Relaxed structures from a DFT study of Cd on Si's site in SiC (P63mc)

They can include metastable forms and reference structures, such as a clean host or a free molecule. Learned potentials proposed many of the starting structures, and made any amorphous part.

A periodic cell (C80CdSi79, net moment 2 μB), relaxed in HSE06:
160
Lattice="-6.1558 10.6622 0 7.6948 -2.6655 -10.0772 -12.3116 -5.3311 0" pbc="T T T"
Si -3.079 -5.329 -10.075
Si -7.697 -2.665 -10.071
Si -4.616 -2.668 -10.073
Si -1.536 -2.665 -10.076
Si 4.616 -2.671 -10.075
Si -6.152 0 -10.075
Si 3.077 -0.001 -10.074
Si 6.154 -0.005 -10.072
Si 1.535 2.667 -10.074
C -1.541 2.413 -8.307
C -3.297 5.454 -8.308
C 0.227 5.461 -8.305
C -6.159 -5.334 -8.183
C -3.081 -5.325 -8.188
C -7.695 -2.666 -8.183
C -4.621 -2.674 -8.185
C -1.54 -2.667 -8.188
C 1.524 -2.651 -8.194
C 4.616 -2.667 -8.184
C -9.202 0.007 -8.189
C -6.147 0 -8.187
C -3.087 -0.027 -8.19
C 0.006 -0.021 -8.194
C 3.077 -0.001 -8.185
C -10.75 2.688 -8.188
C -7.691 2.668 -8.19
C -4.617 2.665 -8.191
C 1.539 2.665 -8.184
C -6.185 5.335 -8.195
Si -4.614 -6.206 -7.554
Si -6.159 -3.559 -7.555
Si -3.078 -3.553 -7.557
Si -0.005 -3.554 -7.557
Si -7.679 -0.89 -7.554
Si -4.621 -0.902 -7.555
Si -1.539 -0.894 -7.557
Si 1.541 -0.888 -7.554
Si 4.615 -0.888 -7.553
Si -3.098 1.746 -7.552
Si -9.225 1.781 -7.554
Si -6.155 1.776 -7.558
Si 0.017 1.751 -7.551
Si 3.08 1.775 -7.554
Si -7.708 4.443 -7.557
Si -4.654 4.44 -7.555
Si -3.092 7.134 -7.551
Cd -1.54 4.442 -7.51
Si 1.58 4.44 -7.548
Si 0.018 7.143 -7.549
C -7.696 -6.223 -5.661
C -9.237 -3.555 -5.662
C -6.157 -3.556 -5.663
C -3.077 -3.554 -5.664
C -10.774 -0.884 -5.657
C -7.692 -0.888 -5.662
C -4.615 -0.889 -5.663
C -1.538 -0.888 -5.664
C 1.538 -0.89 -5.661
C -12.31 1.771 -5.659
C -9.23 1.778 -5.662
C -6.151 1.779 -5.667
C -3.072 1.779 -5.659
C -0.005 1.78 -5.659
C -10.773 4.443 -5.662
C -7.694 4.443 -5.664
C -4.611 4.446 -5.66
C -6.155 7.107 -5.664
C -3.077 7.1 -5.66
C -1.535 4.443 -5.402
Si -6.158 -5.333 -5.04
Si -7.698 -2.667 -5.043
Si -4.617 -2.667 -5.043
Si -1.538 -2.666 -5.043
Si -12.311 -0.001 -4.984
Si -9.232 0.002 -5.037
Si -6.153 0.003 -5.044
Si -3.075 0.002 -5.039
Si -0.001 0.003 -5.04
Si 3.077 -0.001 -5.038
Si -10.773 2.663 -5.04
Si -7.689 2.665 -5.044
Si -4.611 2.668 -5.038
Si -1.538 2.668 -4.985
Si 1.535 2.668 -5.037
Si -9.233 5.331 -5.043
Si -6.152 5.331 -5.039
Si -3.075 5.329 -4.985
Si -4.614 7.992 -5.04
Si -1.539 7.99 -5.037
C -7.701 -2.668 -3.159
C -4.62 -2.666 -3.157
C -6.153 0.005 -3.16
C 0.001 0.004 -3.154
C -10.773 2.662 -3.155
C -7.688 2.664 -3.159
C -12.314 5.328 -3.154
C -9.234 5.329 -3.156
C -7.692 7.998 -3.155
C -4.613 7.994 -3.153
C -9.234 -5.332 -3.15
C -10.775 -2.664 -3.148
C -12.289 0.011 -3.102
C -9.23 0.002 -3.148
C -3.077 -0.001 -3.15
C -1.54 2.64 -3.102
C -13.849 2.662 -3.147
C -4.614 2.666 -3.147
C -6.155 5.331 -3.15
C -3.099 5.342 -3.102
Si -10.772 -4.441 -2.52
Si -7.696 -4.443 -2.523
Si -12.313 -1.778 -2.503
Si -9.236 -1.776 -2.522
Si -6.166 -1.772 -2.543
Si -3.079 -1.776 -2.53
Si -13.85 0.887 -2.503
Si -10.763 0.892 -2.499
Si -7.691 0.889 -2.524
Si -4.615 0.889 -2.521
Si -1.538 0.877 -2.499
Si -9.232 3.544 -2.541
Si -15.387 3.553 -2.52
Si -12.31 3.551 -2.521
Si -6.154 3.555 -2.52
Si -3.077 3.554 -2.502
Si -10.777 6.217 -2.532
Si -7.693 6.218 -2.53
Si -4.625 6.225 -2.499
Si -6.144 8.891 -2.539
C -6.179 -1.765 -0.664
C -9.233 3.528 -0.662
C -6.131 8.898 -0.657
C -10.769 -4.439 -0.625
C -12.313 -1.78 -0.611
C -9.239 -1.775 -0.627
C -13.851 0.889 -0.611
C -10.767 0.887 -0.611
C -7.694 0.888 -0.63
C -4.616 0.887 -0.624
C -1.539 0.878 -0.608
C -15.383 3.555 -0.625
C -12.308 3.553 -0.625
C -6.156 3.555 -0.623
C -3.08 3.552 -0.61
C -13.849 6.22 -0.627
C -10.776 6.217 -0.64
C -7.694 6.218 -0.636
C -4.624 6.225 -0.608
C -9.235 8.885 -0.636
Si -9.235 5.308 -0.055
Si -10.795 8.006 -0.056
Si -7.675 8.007 -0.055
Si -12.305 -5.33 -0.001
Si -7.701 -2.663 -0.01
Si -6.158 0 -0.009
Si -16.923 2.67 -0.001
Si -10.77 2.661 -0.003
Si -7.694 2.662 -0.009
Si -15.388 5.332 -0.003
Si -12.31 5.331 -0.005

A periodic cell (C80CdSi79, charge +1, net moment 3 μB), relaxed in HSE06:
160
Lattice="-6.1558 10.6622 0 7.6948 -2.6655 -10.0772 -12.3116 -5.3311 0" pbc="T T T"
Si -7.695 -2.665 -10.073
Si -4.618 -2.668 -10.075
Si 3.077 -0.001 -10.075
Si 6.154 -0.002 -10.074
C -1.541 2.396 -8.288
C -3.313 5.464 -8.288
C 0.239 5.468 -8.288
C -6.159 -5.332 -8.186
C -3.082 -5.323 -8.19
C -7.693 -2.666 -8.186
C -4.622 -2.674 -8.188
C -1.542 -2.667 -8.19
C 4.617 -2.664 -8.185
C 1.52 -2.647 -8.194
C -9.197 0.007 -8.192
C -6.147 0 -8.189
C -3.089 -0.032 -8.192
C 0.007 -0.025 -8.194
C 3.078 0 -8.186
C -10.748 2.693 -8.191
C -7.691 2.668 -8.19
C -4.619 2.664 -8.188
C 1.542 2.665 -8.185
C -6.19 5.337 -8.195
Si -4.614 -6.201 -7.555
Si -6.158 -3.558 -7.556
Si -3.08 -3.552 -7.557
Si -0.009 -3.552 -7.557
Si -7.675 -0.891 -7.555
Si -4.624 -0.906 -7.555
Si -1.54 -0.897 -7.557
Si 1.543 -0.886 -7.554
Si 4.617 -0.882 -7.554
Si -9.223 1.783 -7.556
Si -6.159 1.774 -7.558
Si 3.085 1.775 -7.555
Si -7.713 4.443 -7.557
Si -4.673 4.435 -7.551
Cd -1.537 4.444 -7.561
Si -3.112 1.733 -7.55
Si 0.031 1.739 -7.549
Si 1.596 4.437 -7.549
Si -3.096 7.154 -7.549
Si 0.023 7.16 -7.55
C -7.696 -6.22 -5.661
C -9.235 -3.555 -5.663
C -6.157 -3.556 -5.663
C -3.078 -3.553 -5.663
C -10.767 -0.887 -5.661
C -7.691 -0.889 -5.663
C -4.617 -0.892 -5.663
C -1.538 -0.889 -5.663
C 1.54 -0.888 -5.662
C -12.308 1.78 -5.662
C -9.231 1.778 -5.663
C -6.154 1.778 -5.666
C -3.079 1.772 -5.66
C 0.001 1.775 -5.661
C -10.773 4.446 -5.662
C -7.698 4.443 -5.664
C -4.622 4.443 -5.661
C -6.156 7.108 -5.663
C -3.08 7.11 -5.661
C -1.539 4.442 -5.382
Si -9.233 -5.331 -5.037
Si -6.157 -5.331 -5.039
Si -10.769 -2.667 -5.035
Si -7.695 -2.667 -5.042
Si -4.619 -2.668 -5.042
Si -1.541 -2.666 -5.041
Si -12.273 0.022 -5
Si -9.223 0.004 -5.037
Si -6.153 0.001 -5.042
Si -3.08 -0.009 -5.037
Si 0 -0.005 -5.038
Si -1.54 2.622 -4.999
Si -13.85 2.669 -5.034
Si -10.766 2.671 -5.04
Si -7.691 2.666 -5.042
Si -4.62 2.664 -5.034
Si -9.235 5.333 -5.041
Si -6.164 5.334 -5.037
Si -3.116 5.352 -4.999
Si -4.621 7.999 -5.038
C -9.233 -5.331 -3.15
C -7.7 -2.667 -3.156
C -4.62 -2.666 -3.153
C -9.231 0.001 -3.15
C -6.154 0.004 -3.157
C 0.001 0.003 -3.153
C -10.773 2.664 -3.154
C -7.69 2.664 -3.156
C -12.314 5.329 -3.152
C -9.234 5.33 -3.152
C -7.693 7.998 -3.151
C -4.613 7.996 -3.153
C -10.774 -2.664 -3.15
C -12.3 0.006 -3.118
C -3.078 -0.002 -3.149
C -13.849 2.664 -3.148
C -4.616 2.666 -3.147
C -1.54 2.651 -3.117
C -6.157 5.332 -3.149
C -3.09 5.337 -3.116
Si -10.77 -4.441 -2.52
Si -7.695 -4.442 -2.522
Si -12.308 -1.78 -2.508
Si -9.234 -1.776 -2.521
Si -6.165 -1.773 -2.54
Si -3.08 -1.777 -2.528
Si -13.85 0.893 -2.507
Si -10.76 0.894 -2.507
Si -7.692 0.889 -2.524
Si -4.617 0.887 -2.519
Si -1.539 0.874 -2.505
Si -9.232 3.546 -2.539
Si -15.387 3.556 -2.52
Si -12.31 3.554 -2.52
Si -6.156 3.554 -2.519
Si -3.082 3.551 -2.506
Si -10.777 6.217 -2.53
Si -7.695 6.219 -2.528
Si -4.629 6.227 -2.505
Si -6.147 8.89 -2.536
C -6.179 -1.765 -0.652
C -9.234 3.529 -0.651
C -10.768 -4.438 -0.626
C -12.314 -1.779 -0.618
C -9.239 -1.775 -0.628
C -13.851 0.889 -0.617
C -10.772 0.885 -0.619
C -7.696 0.888 -0.63
C -4.617 0.888 -0.623
C -1.539 0.883 -0.615
C -15.382 3.556 -0.626
C -12.309 3.553 -0.625
C -6.156 3.555 -0.623
C -3.08 3.553 -0.616
C -13.849 6.221 -0.626
C -10.775 6.218 -0.631
C -7.694 6.219 -0.629
C -4.62 6.223 -0.614
C -9.234 8.886 -0.629
C -6.131 8.899 -0.649
Si -9.235 5.309 -0.057
Si -10.794 8.006 -0.058
Si -7.674 8.008 -0.057
Si -12.303 -5.324 -0.003
Si -10.774 -2.663 0
Si -7.705 -2.664 -0.008
Si -9.233 -0.001 -0.001
Si -6.16 0.005 -0.008
Si -3.079 0.001 0.001
Si -16.917 2.669 -0.003
Si -13.847 2.666 0.001
Si -10.775 2.658 -0.004
Si -7.692 2.659 -0.008
Si -15.388 5.333 -0.003
Si -12.314 5.329 -0.004
Si -6.155 5.33 0.001

A periodic cell (C80CdSi79, charge -2), relaxed in HSE06:
160
Lattice="-6.1558 10.6622 0 7.6948 -2.6655 -10.0772 -12.3116 -5.3311 0" pbc="T T T"
Cd -6.153 0.002 -10.045
C -6.153 -5.327 -8.189
C -3.074 -5.329 -8.185
C -7.695 -2.664 -8.192
C -4.616 -2.661 -8.188
C -1.541 -2.664 -8.188
C 1.536 -2.668 -8.187
C 4.617 -2.663 -8.191
C -9.233 -0.002 -8.193
C -3.077 0.001 -8.184
C 0.005 -0.001 -8.185
C 3.076 -0.004 -8.187
C -10.77 2.665 -8.19
C -7.692 2.664 -8.189
C -4.616 2.664 -8.187
C -1.539 2.665 -8.186
C 1.539 2.665 -8.193
C -6.158 5.328 -8.191
C -3.08 5.336 -8.186
C -0.005 5.33 -8.188
C -6.155 0 -7.894
Si -4.614 -6.218 -7.562
Si -3.086 -3.551 -7.559
Si -0.006 -3.558 -7.562
Si -6.155 -3.542 -7.563
Si -1.544 -0.884 -7.559
Si 1.539 -0.89 -7.555
Si 4.62 -0.886 -7.559
Si -9.224 1.771 -7.564
Si -3.084 1.774 -7.557
Si 0.001 1.778 -7.559
Si 3.085 1.782 -7.566
Si -7.697 4.433 -7.559
Si -4.619 4.435 -7.563
Si -1.542 4.441 -7.558
Si 1.546 4.446 -7.566
Si -3.077 7.11 -7.556
Si 0.002 7.109 -7.561
Si -7.69 -0.886 -7.523
Si -4.62 -0.884 -7.519
Si -6.155 1.771 -7.52
C -7.692 -6.218 -5.669
C -9.236 -3.554 -5.672
C -3.078 -3.557 -5.66
C -6.155 -3.545 -5.665
C -10.774 -0.89 -5.672
C -1.533 -0.888 -5.659
C 1.54 -0.891 -5.664
C -12.311 1.778 -5.67
C -9.226 1.772 -5.666
C -3.079 1.777 -5.654
C 0 1.777 -5.662
C -10.772 4.443 -5.668
C -7.699 4.443 -5.66
C -4.62 4.445 -5.668
C -1.541 4.442 -5.666
C -6.162 7.104 -5.67
C -3.077 7.111 -5.667
C -7.723 -0.905 -5.623
C -4.586 -0.903 -5.618
C -6.154 1.809 -5.62
Si -6.156 0 -5.059
Si -6.156 -5.321 -5.046
Si -10.77 -2.664 -5.041
Si -7.701 -2.668 -5.027
Si -4.613 -2.667 -5.024
Si -1.541 -2.667 -5.039
Si -9.239 -0.004 -5.027
Si -3.07 -0.002 -5.022
Si 0.004 -0.001 -5.035
Si 3.081 0.005 -5.046
Si -13.848 2.668 -5.025
Si -10.765 2.66 -5.047
Si -7.694 2.669 -5.024
Si -4.617 2.673 -5.024
Si -1.54 2.667 -5.035
Si -9.237 5.33 -5.036
Si -6.159 5.328 -5.04
Si -3.084 5.331 -5.046
Si 0.004 5.33 -5.047
Si -4.622 7.991 -5.046
C -9.232 -5.319 -3.175
C -10.77 -2.664 -3.154
C -12.299 -0.004 -3.176
C -6.156 -0.001 -3.152
C -10.76 2.659 -3.174
C -12.311 5.345 -3.174
C -6.161 5.328 -3.151
C -3.091 5.324 -3.174
C -7.7 7.996 -3.15
C -4.632 7.988 -3.175
C -7.695 -2.67 -3.141
C -4.617 -2.668 -3.139
C -9.237 0.002 -3.14
C -3.07 0.006 -3.136
C 0.004 0 -3.145
C -13.85 2.666 -3.144
C -7.697 2.667 -3.139
C -4.611 2.666 -3.139
C -1.535 2.67 -3.145
C -9.238 5.329 -3.145
Si -7.694 -4.451 -2.52
Si -10.764 -4.441 -2.512
Si -12.304 -1.77 -2.512
Si -9.233 -1.777 -2.516
Si -6.158 -1.777 -2.517
Si -3.081 -1.775 -2.513
Si -13.851 0.86 -2.522
Si -10.778 0.894 -2.52
Si -7.694 0.887 -2.517
Si -4.62 0.887 -2.516
Si -1.532 0.894 -2.509
Si -9.236 3.55 -2.507
Si -15.416 3.567 -2.523
Si -12.284 3.57 -2.521
Si -6.154 3.552 -2.515
Si -3.077 3.558 -2.507
Si -10.778 6.22 -2.507
Si -7.699 6.218 -2.517
Si -4.615 6.22 -2.525
Si -6.157 8.881 -2.513
C -13.854 0.636 -0.723
C -15.611 3.676 -0.723
C -12.085 3.684 -0.721
C -10.782 -4.411 -0.62
C -12.287 -1.799 -0.62
C -9.231 -1.774 -0.621
C -6.163 -1.778 -0.621
C -10.774 0.893 -0.627
C -7.692 0.888 -0.62
C -4.627 0.874 -0.621
C -1.538 0.893 -0.618
C -9.185 3.55 -0.615
C -3.1 3.515 -0.617
C -6.142 3.551 -0.621
C -13.85 6.215 -0.627
C -7.695 6.22 -0.623
C -4.618 6.218 -0.632
C -10.752 6.263 -0.615
C -9.243 8.899 -0.621
C -6.205 8.88 -0.621
Si -13.845 -2.659 -0.004
Si -10.772 -2.665 0.001
Si -7.698 -2.677 -0.006
Si -12.324 -0.016 -0.018
Si -9.242 0.006 -0.005
Si -6.162 -0.008 0
Si -3.076 0.006 -0.002
Si 0.004 0 -0.006
Si -4.618 2.648 0
Si -10.755 2.687 -0.014
Si -7.675 2.667 0.001
Si -15.412 5.327 -0.018
Si -12.284 5.335 -0.015
Si -9.234 5.33 -0.003
Si -6.148 5.334 -0.007
Si -3.069 5.308 -0.019
Si -10.771 8.014 0.001
Si -7.715 7.998 -0.001
Si -4.634 8.015 -0.021

A periodic cell (C80CdSi79, charge -1, net moment 1 μB), relaxed in HSE06:
160
Lattice="-6.1558 10.6622 0 7.6948 -2.6655 -10.0772 -12.3116 -5.3311 0" pbc="T T T"
Si 1.538 -2.665 -10.075
Si 7.693 -2.666 -10.076
Si -4.616 2.677 -10.041
Si -1.541 2.678 -10.039
Si -3.077 5.33 -10.029
C -6.158 -5.331 -8.192
C -3.075 -5.333 -8.193
C -7.695 -2.667 -8.19
C -4.615 -2.663 -8.192
C -1.537 -2.664 -8.192
C 1.538 -2.662 -8.185
C 4.615 -2.668 -8.194
C -9.235 0 -8.188
C -6.162 0 -8.195
C -3.075 0.007 -8.198
C 0 0.002 -8.187
C 3.071 0.002 -8.198
C -10.775 2.666 -8.189
C -7.698 2.657 -8.197
C -4.638 2.655 -8.15
C 1.542 2.665 -8.184
C -6.148 5.332 -8.198
C 0 5.331 -8.186
C -1.517 2.658 -8.147
C -3.076 5.36 -8.143
Si -4.617 -6.219 -7.555
Si -6.157 -3.555 -7.561
Si -3.074 -3.556 -7.563
Si 0 -3.556 -7.559
Si -7.695 -0.89 -7.559
Si -4.616 -0.877 -7.578
Si -1.541 -0.885 -7.561
Si 1.534 -0.888 -7.558
Si 4.605 -0.893 -7.573
Si -9.236 1.778 -7.557
Si -3.077 1.782 -7.551
Si 3.079 1.776 -7.558
Si -7.682 4.434 -7.575
Si 1.538 4.442 -7.556
Si -0.003 7.109 -7.556
Si -6.164 1.772 -7.545
Si 0.008 1.774 -7.539
Si -4.613 4.442 -7.549
Si -1.539 4.445 -7.545
Si -3.079 7.119 -7.536
C -7.722 -6.232 -5.704
C -9.233 -3.556 -5.662
C -6.16 -3.557 -5.671
C -3.073 -3.558 -5.673
C -10.772 -0.888 -5.66
C -7.696 -0.89 -5.663
C -4.616 -0.867 -5.692
C -1.542 -0.888 -5.664
C 1.529 -0.89 -5.664
C -12.314 1.78 -5.661
C -9.235 1.778 -5.662
C -6.16 1.77 -5.655
C -3.073 1.78 -5.656
C -10.773 4.446 -5.666
C -7.668 4.427 -5.704
C -4.61 4.44 -5.657
C -1.533 4.446 -5.651
C -6.157 7.105 -5.664
C 0.008 1.773 -5.647
C -3.083 7.112 -5.649
Si -6.188 -5.349 -5.051
Si -4.615 -2.656 -5.089
Si -9.201 5.313 -5.054
Si -10.769 -2.666 -5.033
Si -7.693 -2.669 -5.037
Si -1.541 -2.668 -5.039
Si -12.308 0.005 -5.034
Si -9.233 0.003 -5.037
Si -6.158 -0.001 -5.04
Si -3.077 0.005 -5.041
Si -0.004 -0.003 -5.033
Si 3.069 -0.006 -5.041
Si -10.774 2.675 -5.035
Si -7.692 2.666 -5.04
Si -4.617 2.663 -5.038
Si -1.534 2.668 -5.035
Si -6.15 5.324 -5.039
Si -3.075 5.331 -5.034
Si -4.622 7.996 -5.034
Si -1.546 8 -5.037
C -4.614 -2.386 -3.258
C -9.288 -5.332 -3.152
C -6.164 0.014 -3.15
C -3.067 0.027 -3.151
C -7.677 2.643 -3.151
C -12.533 5.228 -3.248
C -9.014 5.232 -3.249
C -10.775 -2.664 -3.146
C -7.703 -2.669 -3.148
C -12.304 0.005 -3.147
C -9.235 0.002 -3.148
C -0.017 -0.001 -3.146
C -13.872 2.635 -3.149
C -10.773 2.679 -3.148
C -4.612 2.661 -3.148
C -1.532 2.674 -3.146
C -6.105 5.33 -3.15
C -3.066 5.321 -3.146
C -7.689 7.993 -3.149
C -4.623 7.993 -3.147
Si -7.731 -4.467 -2.533
Si -10.795 -4.444 -2.519
Si -12.307 -1.769 -2.518
Si -9.236 -1.776 -2.518
Si -6.182 -1.759 -2.508
Si -3.049 -1.751 -2.51
Si -13.851 0.879 -2.519
Si -10.77 0.903 -2.52
Si -7.696 0.89 -2.518
Si -4.618 0.889 -2.518
Si -1.536 0.902 -2.516
Si -15.399 3.553 -2.525
Si -12.344 3.555 -2.534
Si -9.205 3.56 -2.534
Si -6.15 3.555 -2.523
Si -3.076 3.552 -2.519
Cd -10.775 6.18 -2.501
Si -7.661 6.198 -2.531
Si -4.596 6.215 -2.519
Si -6.158 8.882 -2.516
C -10.778 -4.442 -0.624
C -12.311 -1.774 -0.624
C -9.234 -1.775 -0.624
C -6.152 -1.775 -0.619
C -13.849 0.889 -0.623
C -10.771 0.895 -0.625
C -7.694 0.892 -0.622
C -4.618 0.889 -0.624
C -1.54 0.891 -0.622
C -15.393 3.553 -0.63
C -12.315 3.565 -0.628
C -9.23 3.568 -0.628
C -6.156 3.556 -0.627
C -3.078 3.554 -0.624
C -13.855 6.217 -0.628
C -7.691 6.218 -0.624
C -4.613 6.22 -0.622
C -9.235 8.885 -0.62
C -6.157 8.885 -0.621
C -10.773 6.235 -0.364
Si -13.85 -2.663 0
Si -10.772 -2.665 -0.002
Si -7.691 -2.671 -0.008
Si -15.388 0.001 -0.001
Si -12.309 0.005 -0.003
Si -9.234 0.004 -0.003
Si -3.08 -0.003 -0.001
Si -13.849 2.673 -0.008
Si -10.771 2.682 -0.014
Si -7.7 2.675 -0.003
Si -4.621 2.668 -0.005
Si -15.389 5.329 -0.007
Si -6.158 5.333 -0.001
Si -7.697 7.991 -0.001
Si -4.617 7.997 -0.001

A periodic cell (C80CdSi79, net moment 2 μB), relaxed in HSE06:
160
Lattice="-6.1558 10.6622 0 7.6948 -2.6655 -10.0772 -12.3116 -5.3311 0" pbc="T T T"
Si -4.616 -2.668 -10.074
Si 4.616 -2.671 -10.076
Si -6.152 0 -10.076
Si 3.077 -0.002 -10.075
Si 6.154 -0.005 -10.073
Si 1.535 2.667 -10.075
Si 4.614 2.666 -10.072
C -1.541 2.413 -8.308
C -3.297 5.454 -8.309
C 0.227 5.461 -8.306
C -6.159 -5.334 -8.184
C -3.081 -5.325 -8.189
C -7.695 -2.666 -8.184
C -4.621 -2.674 -8.186
C -1.54 -2.667 -8.189
C 1.524 -2.651 -8.195
C 4.616 -2.667 -8.185
C -9.202 0.007 -8.19
C -6.148 0 -8.188
C -3.087 -0.027 -8.191
C 0.006 -0.021 -8.195
C 3.077 -0.001 -8.186
C -10.751 2.688 -8.189
C -7.691 2.668 -8.191
C -4.617 2.665 -8.192
C 1.539 2.665 -8.185
C -6.185 5.335 -8.196
Si -4.614 -6.206 -7.555
Si -6.159 -3.559 -7.556
Si -3.079 -3.553 -7.558
Si -0.005 -3.554 -7.558
Si -7.679 -0.89 -7.555
Si -4.621 -0.902 -7.556
Si -1.539 -0.894 -7.558
Si 1.541 -0.888 -7.555
Si 4.615 -0.888 -7.554
Si -3.098 1.746 -7.553
Si -9.225 1.781 -7.555
Si -6.155 1.776 -7.559
Si 0.017 1.751 -7.552
Si 3.08 1.775 -7.555
Si -7.708 4.443 -7.558
Si -4.654 4.439 -7.556
Si -3.092 7.134 -7.552
Si 0.018 7.143 -7.55
Cd -1.541 4.442 -7.511
Si 1.58 4.44 -7.549
C -7.697 -6.223 -5.662
C -9.237 -3.555 -5.663
C -6.157 -3.556 -5.664
C -3.077 -3.554 -5.665
C -10.774 -0.885 -5.658
C -7.692 -0.888 -5.663
C -4.615 -0.89 -5.664
C -1.538 -0.889 -5.665
C 1.538 -0.89 -5.662
C -12.31 1.771 -5.66
C -9.23 1.778 -5.663
C -6.151 1.779 -5.668
C -3.072 1.779 -5.66
C -0.005 1.78 -5.661
C -10.773 4.443 -5.663
C -7.694 4.443 -5.665
C -4.611 4.446 -5.661
C -6.155 7.107 -5.665
C -3.077 7.1 -5.661
C -1.535 4.443 -5.403
Si -6.158 -5.334 -5.042
Si -7.698 -2.667 -5.044
Si -4.617 -2.667 -5.044
Si -1.538 -2.666 -5.044
Si -12.312 -0.001 -4.985
Si -9.233 0.001 -5.038
Si -6.153 0.003 -5.045
Si -3.076 0.002 -5.04
Si -0.002 0.003 -5.041
Si 3.077 -0.001 -5.039
Si -10.773 2.662 -5.041
Si -7.689 2.665 -5.045
Si -4.611 2.668 -5.039
Si -1.538 2.668 -4.986
Si 1.535 2.668 -5.038
Si -9.233 5.331 -5.044
Si -6.152 5.331 -5.04
Si -3.075 5.329 -4.986
Si -4.614 7.992 -5.041
Si -1.539 7.99 -5.038
C -9.234 -5.332 -3.151
C -7.701 -2.668 -3.16
C -4.62 -2.666 -3.158
C -6.153 0.005 -3.161
C -3.077 -0.001 -3.151
C 0.001 0.004 -3.155
C -10.773 2.662 -3.156
C -7.688 2.664 -3.16
C -12.314 5.328 -3.155
C -9.234 5.329 -3.157
C -6.155 5.331 -3.151
C -7.692 7.998 -3.156
C -4.613 7.994 -3.154
C -10.775 -2.664 -3.149
C -12.289 0.011 -3.103
C -9.23 0.002 -3.149
C -1.54 2.64 -3.103
C -13.849 2.662 -3.148
C -4.614 2.666 -3.148
C -3.099 5.342 -3.103
Si -10.772 -4.441 -2.521
Si -7.696 -4.443 -2.524
Si -12.313 -1.778 -2.504
Si -9.236 -1.776 -2.523
Si -6.166 -1.772 -2.544
Si -3.079 -1.776 -2.531
Si -13.85 0.887 -2.504
Si -10.763 0.892 -2.5
Si -7.692 0.889 -2.525
Si -4.615 0.889 -2.522
Si -1.539 0.877 -2.5
Si -9.232 3.543 -2.542
Si -15.387 3.553 -2.521
Si -12.31 3.551 -2.522
Si -6.154 3.555 -2.521
Si -3.077 3.553 -2.503
Si -10.777 6.216 -2.533
Si -7.693 6.218 -2.531
Si -4.625 6.225 -2.5
Si -6.144 8.891 -2.54
C -6.179 -1.765 -0.665
C -9.233 3.528 -0.663
C -6.131 8.898 -0.658
C -10.769 -4.439 -0.626
C -12.313 -1.78 -0.613
C -9.239 -1.775 -0.628
C -13.851 0.889 -0.612
C -10.767 0.887 -0.612
C -7.694 0.888 -0.631
C -4.616 0.887 -0.625
C -1.539 0.878 -0.609
C -15.383 3.554 -0.626
C -12.308 3.552 -0.626
C -6.156 3.555 -0.624
C -3.08 3.552 -0.611
C -13.85 6.22 -0.628
C -10.776 6.217 -0.641
C -7.694 6.218 -0.637
C -4.624 6.224 -0.609
C -9.235 8.885 -0.637
Si -9.235 5.307 -0.056
Si -10.795 8.006 -0.057
Si -7.675 8.007 -0.056
Si -12.305 -5.33 -0.002
Si -10.774 -2.664 0.001
Si -7.701 -2.663 -0.011
Si -9.231 0 0
Si -6.159 0 -0.01
Si -16.923 2.67 -0.002
Si -10.77 2.661 -0.004
Si -7.694 2.662 -0.01
Si -15.388 5.332 -0.004
Si -12.31 5.33 -0.006
